Relaxed crystal structures

MoSn16Ge8Si7 (P-4), relaxed in r2SCAN:
{"group": "P-4", "cell": {"a": 8.609, "c": 12.203}, "sites": [["Mo", "1b", 0, 0, 0.5], ["Si", "1d", 0.5, 0.5, 0.5], ["Si", "2g", 0, 0.5, -0.0001], ["Si", "4h", 0.2529, 0.7477, 0.2477], ["Ge", "1a", 0, 0, 0], ["Ge", "1c", 0.5, 0.5, 0], ["Ge", "2g", 0, 0.5, 0.4996], ["Ge", "4h", 0.2512, 0.2505, 0.2486], ["Sn", "4h", 0.253, 0.9966, 0.1247], ["Sn", "4h", 0.7517, 0.4981, 0.1232], ["Sn", "4h", 0.2524, 0.0047, 0.6305], ["Sn", "4h", 0.747, 0.5026, 0.6248]]}

MoSn15Ge8Si7As (P1), relaxed in r2SCAN:
{"group": "P1", "cell": {"a": 8.617, "b": 8.527, "c": 12.137, "alpha": 90.04, "beta": 89.04, "gamma": 89.98}, "sites": [["Mo", "1a", 0.0462, 0.0029, 0.5186], ["As", "1a", 0.2783, 0.0032, 0.6421], ["Si", "1a", 0.5014, 0.5003, 0.5002], ["Si", "1a", 0.0032, 0.4994, -0.0042], ["Si", "1a", 0.5003, 0.0004, 0], ["Si", "1a", 0.2423, 0.7498, 0.2504], ["Si", "1a", 0.753, 0.7514, 0.7473], ["Si", "1a", 0.7422, 0.2507, 0.2489], ["Si", "1a", 0.2604, 0.2441, 0.7495], ["Ge", "1a", 0, 0, 0.0016], ["Ge", "1a", 0.4997, 0.4999, 0.0007], ["Ge", "1a", -0.0022, 0.4998, 0.4934], ["Ge", "1a", 0.5007, 0.0007, 0.5056], ["Ge", "1a", 0.2407, 0.2496, 0.2509], ["Ge", "1a", 0.2589, 0.7511, 0.7515], ["Ge", "1a", 0.7443, 0.7502, 0.2504], ["Ge", "1a", 0.7542, 0.2469, 0.7469], ["Sn", "1a", 0.252, 0.9968, 0.1248], ["Sn", "1a", 0.997, 0.7511, 0.8723], ["Sn", "1a", 0.7436, 0.0027, 0.1249], ["Sn", "1a", 0.0051, 0.248, 0.8714], ["Sn", "1a", 0.7516, 0.4978, 0.1227], ["Sn", "1a", 0.5035, 0.2477, 0.8753], ["Sn", "1a", 0.2443, 0.5026, 0.1245], ["Sn", "1a", 0.5094, 0.7525, 0.8761], ["Sn", "1a", -0.0074, 0.7647, 0.3759], ["Sn", "1a", 0.763, 0.9956, 0.6176], ["Sn", "1a", 0.983, 0.2363, 0.3747], ["Sn", "1a", 0.7489, 0.5022, 0.6236], ["Sn", "1a", 0.4924, 0.2534, 0.3748], ["Sn", "1a", 0.2491, 0.4951, 0.6193], ["Sn", "1a", 0.4872, 0.7473, 0.3753]]}

MoSn15Ge8Si7As (P1), relaxed in r2SCANh:
{"group": "P1", "cell": {"a": 8.614, "b": 8.524, "c": 12.061, "alpha": 90.55, "beta": 89.76, "gamma": 89.75}, "sites": [["Mo", "1a", 0.0401, 0.0048, 0.5224], ["As", "1a", 0.2811, 0.0057, 0.6397], ["Si", "1a", 0.4999, 0.5006, 0.5005], ["Si", "1a", 0.0019, 0.4996, -0.0042], ["Si", "1a", 0.4996, 0.001, -0.0012], ["Si", "1a", 0.2445, 0.7505, 0.2499], ["Si", "1a", 0.7498, 0.7489, 0.7491], ["Si", "1a", 0.7454, 0.2499, 0.25], ["Si", "1a", 0.2561, 0.2468, 0.748], ["Ge", "1a", -0.0003, -0.0004, 0.0008], ["Ge", "1a", 0.4994, 0.5003, 0.0012], ["Ge", "1a", -0.0023, 0.5016, 0.4942], ["Ge", "1a", 0.4993, 0.0014, 0.5028], ["Ge", "1a", 0.2448, 0.2507, 0.2496], ["Ge", "1a", 0.2532, 0.7526, 0.7483], ["Ge", "1a", 0.7463, 0.752, 0.2513], ["Ge", "1a", 0.7536, 0.2466, 0.747], ["Sn", "1a", 0.2529, 0.9965, 0.1243], ["Sn", "1a", 0.997, 0.7491, 0.8724], ["Sn", "1a", 0.745, 0.0024, 0.1247], ["Sn", "1a", 0.0049, 0.2476, 0.8721], ["Sn", "1a", 0.7543, 0.4973, 0.1241], ["Sn", "1a", 0.5023, 0.2477, 0.8736], ["Sn", "1a", 0.2454, 0.5027, 0.1238], ["Sn", "1a", 0.5051, 0.7513, 0.8757], ["Sn", "1a", -0.0023, 0.7639, 0.3769], ["Sn", "1a", 0.758, 0.9914, 0.62], ["Sn", "1a", 0.9917, 0.2402, 0.3744], ["Sn", "1a", 0.7493, 0.5008, 0.6237], ["Sn", "1a", 0.4964, 0.2539, 0.3747], ["Sn", "1a", 0.2491, 0.4953, 0.62], ["Sn", "1a", 0.4905, 0.746, 0.3751]]}

MoSn15Ge8Si7Sb (P1), relaxed in r2SCAN:
{"group": "P1", "cell": {"a": 8.634, "b": 8.576, "c": 12.241, "alpha": 90.16, "beta": 89.1, "gamma": 90.16}, "sites": [["Mo", "1a", 0.0318, 0.0084, 0.5053], ["Sb", "1a", 0.272, -0.0014, 0.6414], ["Si", "1a", 0.5014, 0.5002, 0.4999], ["Si", "1a", 0.0014, 0.4998, -0.0008], ["Si", "1a", 0.4998, 0.0003, -0.0003], ["Si", "1a", 0.2454, 0.7496, 0.2497], ["Si", "1a", 0.7524, 0.7497, 0.7487], ["Si", "1a", 0.739, 0.2538, 0.2449], ["Si", "1a", 0.2588, 0.255, 0.7558], ["Ge", "1a", 0.0002, 0.0001, 0.0011], ["Ge", "1a", 0.5009, 0.5007, 0.0018], ["Ge", "1a", -0.0027, 0.5005, 0.4938], ["Ge", "1a", 0.5125, 0, 0.5007], ["Ge", "1a", 0.242, 0.2503, 0.2499], ["Ge", "1a", 0.2582, 0.7373, 0.7581], ["Ge", "1a", 0.7455, 0.7496, 0.2485], ["Ge", "1a", 0.7532, 0.2488, 0.7484], ["Sn", "1a", 0.252, 0.9968, 0.1249], ["Sn", "1a", 0.9955, 0.748, 0.875], ["Sn", "1a", 0.7437, 0.0028, 0.1243], ["Sn", "1a", 0.0028, 0.2511, 0.8744], ["Sn", "1a", 0.7503, 0.4993, 0.1223], ["Sn", "1a", 0.504, 0.2497, 0.8777], ["Sn", "1a", 0.2459, 0.5028, 0.1245], ["Sn", "1a", 0.5101, 0.7505, 0.8781], ["Sn", "1a", -0.0058, 0.7603, 0.3724], ["Sn", "1a", 0.7655, 0.9954, 0.6226], ["Sn", "1a", 0.9795, 0.2455, 0.3677], ["Sn", "1a", 0.7485, 0.5021, 0.6238], ["Sn", "1a", 0.4942, 0.2538, 0.374], ["Sn", "1a", 0.2494, 0.494, 0.6196], ["Sn", "1a", 0.4912, 0.7462, 0.374]]}

Mo2Sn30Ge15Si15Sb2 (P1), relaxed in r2SCAN:
{"group": "P1", "cell": {"a": 12.189, "b": 12.185, "c": 12.186, "alpha": 89.4, "beta": 89.39, "gamma": 89.39}, "sites": [["Mo", "1a", 0.0122, 0.0156, 0.5119], ["Mo", "1a", 0.5129, 0.5109, 0.0139], ["Sb", "1a", 0.1375, 0.1393, 0.6412], ["Sb", "1a", 0.6414, 0.6391, 0.1372], ["Ge", "1a", 0.0022, 0.0024, 0.0011], ["Ge", "1a", 0.5025, 0.0013, 0.0016], ["Ge", "1a", 0.0012, 0.5026, 0.0026], ["Ge", "1a", -0.0021, 0.2494, 0.2511], ["Ge", "1a", 0.4978, 0.2529, 0.2487], ["Ge", "1a", 0.0015, 0.7495, 0.2491], ["Ge", "1a", 0.4991, 0.757, 0.2573], ["Ge", "1a", 0.2577, 0.2576, 0.4999], ["Ge", "1a", 0.7517, 0.2495, 0.4973], ["Ge", "1a", 0.2491, 0.7518, 0.4975], ["Ge", "1a", 0.7497, 0.7495, 0.5024], ["Ge", "1a", 0.2584, -0.0013, 0.7587], ["Ge", "1a", 0.752, -0.0012, 0.7494], ["Ge", "1a", 0.2502, 0.5026, 0.7502], ["Ge", "1a", 0.7488, 0.4979, 0.752], ["Si", "1a", 0.5013, 0.0021, 0.5017], ["Si", "1a", 0.0019, 0.5014, 0.5026], ["Si", "1a", 0.5022, 0.5023, 0.5012], ["Si", "1a", 0.0011, 0.2575, 0.7569], ["Si", "1a", 0.5022, 0.249, 0.7489], ["Si", "1a", -0.0016, 0.7505, 0.7499], ["Si", "1a", 0.4983, 0.7496, 0.7516], ["Si", "1a", 0.2483, 0.2487, 0.0011], ["Si", "1a", 0.7497, 0.2516, -0.0016], ["Si", "1a", 0.2514, 0.7495, -0.0014], ["Si", "1a", 0.7569, 0.7571, 0.0001], ["Si", "1a", 0.2502, -0.0015, 0.2507], ["Si", "1a", 0.7474, 0.0013, 0.2473], ["Si", "1a", 0.2508, 0.4976, 0.2494], ["Si", "1a", 0.7565, 0.5017, 0.2559], ["Sn", "1a", 0.1279, 0.1249, 0.1261], ["Sn", "1a", 0.6271, 0.127, 0.1244], ["Sn", "1a", 0.129, 0.6253, 0.1254], ["Sn", "1a", 0.3703, 0.3752, 0.1174], ["Sn", "1a", 0.8717, 0.3755, 0.1232], ["Sn", "1a", 0.372, 0.8752, 0.1223], ["Sn", "1a", 0.8754, 0.8785, 0.1262], ["Sn", "1a", 0.1268, 0.3764, 0.8785], ["Sn", "1a", 0.6183, 0.3715, 0.8759], ["Sn", "1a", 0.1226, 0.8712, 0.8752], ["Sn", "1a", 0.6236, 0.8721, 0.8744], ["Sn", "1a", 0.3789, 0.1302, 0.8785], ["Sn", "1a", 0.8752, 0.1268, 0.8746], ["Sn", "1a", 0.3765, 0.6222, 0.8769], ["Sn", "1a", 0.8745, 0.6257, 0.875], ["Sn", "1a", 0.3818, 0.3789, 0.6276], ["Sn", "1a", 0.8776, 0.3745, 0.6233], ["Sn", "1a", 0.3779, 0.8742, 0.6225], ["Sn", "1a", 0.879, 0.8746, 0.6201], ["Sn", "1a", 0.6237, 0.125, 0.6244], ["Sn", "1a", 0.1227, 0.6261, 0.6252], ["Sn", "1a", 0.6221, 0.6252, 0.6264], ["Sn", "1a", 0.3751, 0.1204, 0.3743], ["Sn", "1a", 0.8726, 0.1155, 0.3719], ["Sn", "1a", 0.3742, 0.6193, 0.3747], ["Sn", "1a", 0.8783, 0.6243, 0.3785], ["Sn", "1a", 0.1223, 0.3775, 0.375], ["Sn", "1a", 0.6233, 0.3786, 0.3741], ["Sn", "1a", 0.1193, 0.8787, 0.3736], ["Sn", "1a", 0.6273, 0.8809, 0.3784]]}

TcSn16Ge8Si7 (P-4), relaxed in r2SCAN:
{"group": "P-4", "cell": {"a": 8.601, "c": 12.144}, "sites": [["Tc", "1b", 0, 0, 0.5], ["Si", "1d", 0.5, 0.5, 0.5], ["Si", "2g", 0, 0.5, 0.0009], ["Si", "4h", 0.2529, 0.7499, 0.2491], ["Ge", "1a", 0, 0, 0], ["Ge", "1c", 0.5, 0.5, 0], ["Ge", "2g", 0, 0.5, 0.497], ["Ge", "4h", 0.2519, 0.249, 0.2496], ["Sn", "4h", 0.2534, 0.9967, 0.1243], ["Sn", "4h", 0.7524, 0.4976, 0.125], ["Sn", "4h", 0.2453, 0.004, 0.6282], ["Sn", "4h", 0.7484, 0.5027, 0.6236]]}

TcSn15Ge8Si7Te (P1), relaxed in r2SCAN:
{"group": "P1", "cell": {"a": 8.625, "b": 8.578, "c": 12.193, "alpha": 90.08, "beta": 89.65, "gamma": 90.09}, "sites": [["Tc", "1a", 0.0151, 0.004, 0.5062], ["Te", "1a", 0.2518, 0.0018, 0.6274], ["Si", "1a", 0.5019, 0.5001, 0.4993], ["Si", "1a", 0.0022, 0.4994, -0.001], ["Si", "1a", 0.5006, 0.0002, 0.0009], ["Si", "1a", 0.2474, 0.7494, 0.2497], ["Si", "1a", 0.7504, 0.7484, 0.7497], ["Si", "1a", 0.7468, 0.2522, 0.2477], ["Si", "1a", 0.2544, 0.2564, 0.7545], ["Ge", "1a", 0.0005, 0, 0.0018], ["Ge", "1a", 0.4987, 0.4997, 0.0012], ["Ge", "1a", -0.0035, 0.5007, 0.4941], ["Ge", "1a", 0.5182, 0.0001, 0.4986], ["Ge", "1a", 0.2444, 0.2496, 0.2504], ["Ge", "1a", 0.2543, 0.7376, 0.757], ["Ge", "1a", 0.7517, 0.7495, 0.2503], ["Ge", "1a", 0.751, 0.2499, 0.749], ["Sn", "1a", 0.2537, 0.9967, 0.1254], ["Sn", "1a", 0.9938, 0.7483, 0.8757], ["Sn", "1a", 0.7457, 0.0026, 0.1258], ["Sn", "1a", 0.0009, 0.2507, 0.8748], ["Sn", "1a", 0.7521, 0.4983, 0.123], ["Sn", "1a", 0.5023, 0.2474, 0.8769], ["Sn", "1a", 0.2462, 0.5022, 0.1252], ["Sn", "1a", 0.5087, 0.752, 0.8779], ["Sn", "1a", 0.0023, 0.7647, 0.3774], ["Sn", "1a", 0.7688, 0.9954, 0.6261], ["Sn", "1a", 0.9891, 0.2391, 0.3748], ["Sn", "1a", 0.7489, 0.5024, 0.6239], ["Sn", "1a", 0.4987, 0.2543, 0.3725], ["Sn", "1a", 0.2491, 0.4947, 0.6178], ["Sn", "1a", 0.4949, 0.7458, 0.3726]]}

Mo2Sn30Ge15Si15Bi2 (P1), relaxed in r2SCAN:
{"group": "P1", "cell": {"a": 12.222, "b": 12.217, "c": 12.218, "alpha": 89.53, "beta": 89.5, "gamma": 89.51}, "sites": [["Mo", "1a", 0.0055, 0.009, 0.5053], ["Mo", "1a", 0.5062, 0.5043, 0.0073], ["Bi", "1a", 0.1338, 0.1353, 0.6375], ["Bi", "1a", 0.6375, 0.6354, 0.1335], ["Ge", "1a", 0.0023, 0.0024, 0.001], ["Ge", "1a", 0.5025, 0.0011, 0.0017], ["Ge", "1a", 0.0011, 0.5026, 0.0028], ["Ge", "1a", -0.0009, 0.2498, 0.2508], ["Ge", "1a", 0.499, 0.2525, 0.2492], ["Ge", "1a", 0.0018, 0.7492, 0.2489], ["Ge", "1a", 0.497, 0.7593, 0.2598], ["Ge", "1a", 0.26, 0.2597, 0.4978], ["Ge", "1a", 0.751, 0.2502, 0.4986], ["Ge", "1a", 0.2497, 0.7513, 0.4988], ["Ge", "1a", 0.7492, 0.7492, 0.5027], ["Ge", "1a", 0.2607, -0.0035, 0.7611], ["Ge", "1a", 0.7517, 0, 0.7498], ["Ge", "1a", 0.25, 0.5026, 0.7499], ["Ge", "1a", 0.7491, 0.4991, 0.7518], ["Si", "1a", 0.5011, 0.0022, 0.5019], ["Si", "1a", 0.002, 0.5013, 0.5029], ["Si", "1a", 0.5023, 0.5024, 0.5012], ["Si", "1a", -0.0014, 0.26, 0.7594], ["Si", "1a", 0.5024, 0.2485, 0.7486], ["Si", "1a", -0.0004, 0.75, 0.7506], ["Si", "1a", 0.4995, 0.7501, 0.7513], ["Si", "1a", 0.2479, 0.2482, 0.0014], ["Si", "1a", 0.7501, 0.2512, -0.0004], ["Si", "1a", 0.2511, 0.7497, -0.0002], ["Si", "1a", 0.7595, 0.7597, -0.0022], ["Si", "1a", 0.2508, -0.0005, 0.2503], ["Si", "1a", 0.7468, 0.0015, 0.247], ["Si", "1a", 0.2504, 0.4987, 0.2501], ["Si", "1a", 0.759, 0.4992, 0.2585], ["Sn", "1a", 0.1279, 0.1246, 0.1261], ["Sn", "1a", 0.6269, 0.1268, 0.1242], ["Sn", "1a", 0.129, 0.625, 0.1254], ["Sn", "1a", 0.3683, 0.3732, 0.1209], ["Sn", "1a", 0.8728, 0.3752, 0.1239], ["Sn", "1a", 0.372, 0.876, 0.1229], ["Sn", "1a", 0.8761, 0.8793, 0.1268], ["Sn", "1a", 0.1272, 0.377, 0.8793], ["Sn", "1a", 0.6215, 0.3695, 0.8741], ["Sn", "1a", 0.1234, 0.8709, 0.8764], ["Sn", "1a", 0.6242, 0.8732, 0.8743], ["Sn", "1a", 0.3795, 0.1304, 0.8793], ["Sn", "1a", 0.8751, 0.1273, 0.8758], ["Sn", "1a", 0.3749, 0.6252, 0.8751], ["Sn", "1a", 0.8757, 0.6262, 0.875], ["Sn", "1a", 0.3825, 0.3794, 0.6279], ["Sn", "1a", 0.8773, 0.3756, 0.6241], ["Sn", "1a", 0.3789, 0.8741, 0.6232], ["Sn", "1a", 0.8773, 0.8727, 0.6234], ["Sn", "1a", 0.6236, 0.1248, 0.6244], ["Sn", "1a", 0.1227, 0.6261, 0.6252], ["Sn", "1a", 0.6218, 0.6251, 0.6265], ["Sn", "1a", 0.3761, 0.121, 0.3741], ["Sn", "1a", 0.8705, 0.1191, 0.3701], ["Sn", "1a", 0.3741, 0.6199, 0.3758], ["Sn", "1a", 0.8791, 0.6247, 0.3793], ["Sn", "1a", 0.1228, 0.3785, 0.3751], ["Sn", "1a", 0.6238, 0.3786, 0.3753], ["Sn", "1a", 0.1228, 0.877, 0.3721], ["Sn", "1a", 0.6276, 0.8816, 0.3792]]}

MoSn15Ge8Si8 (C2), relaxed in r2SCAN:
{"group": "C2", "cell": {"a": 12.108, "b": 12.105, "c": 12.089, "beta": 90.03}, "sites": [["Mo", "2a", 0, 0, 0], ["Sn", "2a", 0, 0.5004, 0], ["Sn", "2b", 0, 0.4947, 0.5], ["Sn", "2b", 0, 0.9947, 0.5], ["Sn", "4c", 0.0025, 0.2462, 0.2488], ["Sn", "4c", 0.0027, 0.749, 0.2479], ["Sn", "4c", 0.2453, 0.9976, 0.2482], ["Sn", "4c", 0.2481, 0.4979, 0.2485], ["Sn", "4c", 0.2489, 0.2443, 0.0007], ["Sn", "4c", 0.2497, 0.7507, 0.4998], ["Ge", "4c", 0.1206, 0.8781, 0.8811], ["Ge", "4c", 0.1252, 0.1225, 0.6248], ["Ge", "4c", 0.1252, 0.3725, 0.8749], ["Ge", "4c", 0.1257, 0.6232, 0.6264], ["Si", "4c", 0.1187, 0.1172, 0.1194], ["Si", "4c", 0.1253, 0.6231, 0.1244], ["Si", "4c", 0.1245, 0.8727, 0.3746], ["Si", "4c", 0.1256, 0.372, 0.3739]]}
